Relaxed structures: Fm-3m PaN(111) on I41/amd YPO4(100)

4 cells of PaN(111) on 1 of YPO4(100), with [1-21] along [001]; the film is strained by −0.4% and −1.7% in the plane and +1.6% along its normal. The learned potential PET-MAD placed the film on the substrate, for up to three pairs of terminations. DFT then relaxed up to 6 Å on each side of the interface, with the rest of the substrate held and the rest of the film rigid, and the same atoms of each slab alone.

The interface (20 N, 48 O, 12 P, 20 Pa and 12 Y atoms), relaxed in r2SCAN+rVV10:
112
Lattice="6.0219 0 0 0 6.8611 0 0 0 48" pbc="T T F"
O 5.505 0 6.969
O 5.03 3.429 6.969
P 4.497 0 8.091
O 3.492 1.186 8.08
O 1.023 2.244 8.079
P 0.017 3.431 8.09
O 1.021 4.618 8.076
O 3.493 5.674 8.077
Y 1.41 0 8.211
Y 3.103 3.431 8.213
O 5.149 3.432 9.379
O 5.389 6.86 9.379
O 2.481 3.433 10.396
O 2.033 6.859 10.396
P 3.001 0 11.597
Y 6.004 0.001 11.593
O 3.956 1.206 11.598
O 0.559 2.226 11.598
P 1.514 3.431 11.598
Y 4.534 3.432 11.592
O 0.558 4.636 11.601
O 3.958 5.656 11.6
O 2.054 0 12.807
O 2.462 3.431 12.807
O 5.473 0 13.831
O 5.065 3.431 13.831
Y 1.505 0 15.034
P 4.516 0 15.034
O 3.56 1.204 15.034
O 0.956 2.227 15.034
P 0 3.431 15.034
Y 3.011 3.431 15.034
O 0.956 4.634 15.034
O 3.56 5.658 15.034
O 5.473 0 16.238
O 5.065 3.431 16.238
O 2.054 0 17.261
O 2.462 3.431 17.261
Y 0 0 18.465
P 3.011 0 18.465
O 3.967 1.204 18.465
O 0.549 2.227 18.465
P 1.505 3.431 18.465
Y 4.516 3.431 18.465
O 0.549 4.634 18.465
O 3.967 5.658 18.465
O 2.054 0 19.668
O 2.462 3.431 19.668
O 5.473 0 20.692
O 5.065 3.431 20.692
Y 1.499 0 21.886
P 4.519 0 21.903
O 3.556 1.204 21.903
O 0.955 2.227 21.905
Y 3.006 3.43 21.9
P 6.013 3.43 21.908
O 0.955 4.633 21.905
O 3.557 5.657 21.903
O 5.053 3.431 23.113
O 5.486 6.86 23.1
O 2.388 3.429 24.145
O 2.039 6.859 24.116
O 4.003 1.204 25.244
O 4.003 5.653 25.244
P 1.432 3.429 25.346
P 3.053 6.859 25.273
O 0.474 2.226 25.381
Y 4.432 3.429 25.376
O 0.474 4.631 25.383
Y 0.036 6.859 25.358
O 2.393 3.428 26.549
O 2.147 6.859 26.515
Pa 2.543 3.427 28.893
Pa 2.526 6.857 28.866
Pa 5.534 1.725 29.015
Pa 5.535 5.129 29.015
N 3.489 1.697 30.363
N 0.569 3.427 30.389
N 3.489 5.157 30.362
N 0.578 6.858 30.353
Pa 1.528 1.709 31.809
Pa 4.534 3.427 31.817
Pa 1.529 5.145 31.808
Pa 4.536 6.857 31.808
N 5.549 1.714 33.258
N 2.533 3.427 33.252
N 5.55 5.14 33.258
N 2.542 6.858 33.254
Pa 3.545 1.712 34.706
Pa 0.534 3.427 34.706
Pa 3.545 5.143 34.706
Pa 0.534 6.858 34.706
N 1.54 1.712 36.154
N 4.551 3.428 36.154
N 1.54 5.143 36.154
N 4.551 6.858 36.154
Pa 5.567 1.706 37.623
Pa 2.556 3.422 37.623
Pa 5.567 5.137 37.623
Pa 2.556 6.852 37.623
N 3.565 1.712 38.977
N 0.554 3.427 38.977
N 3.565 5.142 38.977
N 0.554 6.857 38.977
Pa 1.558 1.702 40.63
Pa 4.569 3.417 40.63
Pa 1.558 5.133 40.63
Pa 4.569 6.848 40.63
N 5.577 1.704 41.528
N 2.566 3.42 41.528
N 5.577 5.135 41.528
N 2.566 6.85 41.528

The strained slab of Fm-3m PaN(111) alone (20 N and 20 Pa atoms), relaxed in r2SCAN+rVV10:
40
Lattice="6.0219 0 0 0 6.8611 0 0 0 25.6" pbc="T T F"
Pa 0.956 1.694 6.513
Pa 3.967 3.41 6.513
Pa 0.956 5.125 6.513
Pa 3.967 6.84 6.513
N 4.972 1.694 7.896
N 1.961 3.41 7.896
N 4.972 5.125 7.896
N 1.961 6.84 7.896
Pa 2.962 1.694 9.348
Pa 5.972 3.41 9.348
Pa 2.962 5.125 9.348
Pa 5.973 6.84 9.349
N 0.963 1.694 10.787
N 3.974 3.409 10.787
N 0.963 5.124 10.787
N 3.973 6.84 10.787
Pa 4.981 1.694 12.239
Pa 1.97 3.41 12.239
Pa 4.981 5.125 12.239
Pa 1.97 6.84 12.239
N 2.976 1.695 13.687
N 5.987 3.41 13.687
N 2.976 5.126 13.687
N 5.987 6.841 13.687
Pa 0.982 1.689 15.156
Pa 3.993 3.404 15.156
Pa 0.982 5.12 15.156
Pa 3.993 6.835 15.156
N 5.002 1.694 16.51
N 1.991 3.409 16.51
N 5.002 5.125 16.51
N 1.991 6.84 16.51
Pa 2.994 1.685 18.163
Pa 6.005 3.4 18.163
Pa 2.994 5.115 18.163
Pa 6.005 6.83 18.163
N 0.992 1.687 19.061
N 4.003 3.402 19.061
N 0.992 5.117 19.061
N 4.003 6.833 19.061

The interface (20 N, 48 O, 12 P, 20 Pa and 12 Y atoms), relaxed in r2SCAN+rVV10:
112
Lattice="6.0219 0 0 0 6.8611 0 0 0 48" pbc="T T F"
O 5.505 0 7.162
O 5.03 3.429 7.162
P 4.497 0 8.283
O 3.492 1.186 8.273
O 1.023 2.244 8.272
P 0.017 3.431 8.282
O 1.021 4.618 8.269
O 3.493 5.674 8.27
Y 1.41 0 8.403
Y 3.103 3.431 8.406
O 5.149 3.432 9.572
O 5.389 6.86 9.571
O 2.481 3.433 10.589
O 2.033 6.859 10.589
P 3.001 0 11.79
Y 6.004 0.001 11.786
O 3.956 1.206 11.791
O 0.559 2.226 11.791
P 1.514 3.431 11.791
Y 4.534 3.432 11.785
O 0.558 4.636 11.794
O 3.958 5.656 11.793
O 2.054 0 13
O 2.462 3.431 13
O 5.473 0 14.024
O 5.065 3.431 14.024
Y 1.505 0 15.227
P 4.516 0 15.227
O 3.56 1.204 15.227
O 0.956 2.227 15.227
P 0 3.431 15.227
Y 3.011 3.431 15.227
O 0.956 4.634 15.227
O 3.56 5.658 15.227
O 5.473 0 16.43
O 5.065 3.431 16.43
O 2.054 0 17.454
O 2.462 3.431 17.454
Y 0 0 18.658
P 3.011 0 18.658
O 3.967 1.204 18.658
O 0.549 2.227 18.658
P 1.505 3.431 18.658
Y 4.516 3.431 18.658
O 0.549 4.634 18.658
O 3.967 5.658 18.658
O 2.054 0 19.861
O 2.462 3.431 19.861
O 5.473 0 20.885
O 5.065 3.431 20.885
Y 1.501 0 22.069
P 4.522 0 22.098
O 3.561 1.204 22.098
O 0.952 2.226 22.096
Y 3.008 3.431 22.094
P 6.011 3.431 22.105
O 0.952 4.635 22.096
O 3.561 5.657 22.098
O 5.49 0 23.298
O 5.052 3.431 23.311
O 2.031 0.001 24.285
O 2.39 3.431 24.313
P 3.041 0 25.443
O 3.999 1.204 25.429
O 3.999 5.659 25.43
Y 0.011 0.001 25.539
P 1.438 3.431 25.515
O 0.477 2.228 25.565
Y 4.447 3.431 25.615
O 0.477 4.635 25.565
O 2.124 0.001 26.666
O 2.414 3.431 26.694
N 4.686 3.431 28.11
N 4.729 0.001 28.189
N 1.423 1.724 28.558
N 1.423 5.139 28.558
Pa 2.568 0.001 29.047
Pa 2.576 3.432 29.081
Pa 5.473 1.732 29.326
Pa 5.473 5.131 29.326
N 0.529 0.001 30.767
N 3.446 1.695 30.756
N 0.549 3.432 30.788
N 3.445 5.168 30.756
Pa 4.496 0.001 32.209
Pa 1.513 1.714 32.191
Pa 4.497 3.431 32.209
Pa 1.513 5.149 32.191
N 2.513 0.001 33.652
N 5.524 1.716 33.652
N 2.513 3.432 33.652
N 5.524 5.147 33.652
Pa 0.503 0.001 35.1
Pa 3.514 1.716 35.1
Pa 0.503 3.431 35.1
Pa 3.514 5.146 35.1
N 4.524 0.004 36.535
N 1.513 1.719 36.535
N 4.524 3.434 36.535
N 1.513 5.149 36.535
Pa 2.533 0.004 38.008
Pa 5.544 1.719 38.008
Pa 2.533 3.434 38.008
Pa 5.544 5.15 38.008
N 0.528 0.005 39.499
N 3.539 1.72 39.499
N 0.528 3.436 39.499
N 3.539 5.151 39.499
Pa 4.543 0.007 40.799
Pa 1.532 1.722 40.799
Pa 4.543 3.438 40.799
Pa 1.532 5.153 40.799

The strained slab of Fm-3m PaN(111) alone (20 N and 20 Pa atoms), relaxed in r2SCAN+rVV10:
40
Lattice="6.0219 0 0 0 6.8611 0 0 0 25.6" pbc="T T F"
N 4.406 0.002 6.614
N 1.395 1.717 6.614
N 4.406 3.432 6.614
N 1.395 5.147 6.614
Pa 2.41 0.002 7.472
Pa 5.421 1.717 7.472
Pa 2.41 3.432 7.472
Pa 5.421 5.147 7.472
N 0.407 0.001 8.966
N 3.418 1.716 8.966
N 0.407 3.432 8.966
N 3.418 5.147 8.966
Pa 4.425 0.003 10.467
Pa 1.414 1.718 10.467
Pa 4.425 3.433 10.467
Pa 1.414 5.148 10.466
N 2.427 0.002 11.913
N 5.438 1.717 11.913
N 2.427 3.432 11.913
N 5.438 5.148 11.913
Pa 0.418 0.001 13.361
Pa 3.428 1.717 13.361
Pa 0.418 3.432 13.361
Pa 3.428 5.147 13.361
N 4.438 0.004 14.796
N 1.427 1.72 14.796
N 4.438 3.435 14.796
N 1.427 5.15 14.796
Pa 2.447 0.005 16.269
Pa 5.458 1.72 16.269
Pa 2.447 3.435 16.269
Pa 5.458 5.15 16.269
N 0.443 0.006 17.76
N 3.453 1.721 17.76
N 0.443 3.436 17.76
N 3.453 5.152 17.76
Pa 4.457 0.008 19.06
Pa 1.446 1.723 19.06
Pa 4.457 3.438 19.06
Pa 1.446 5.154 19.06
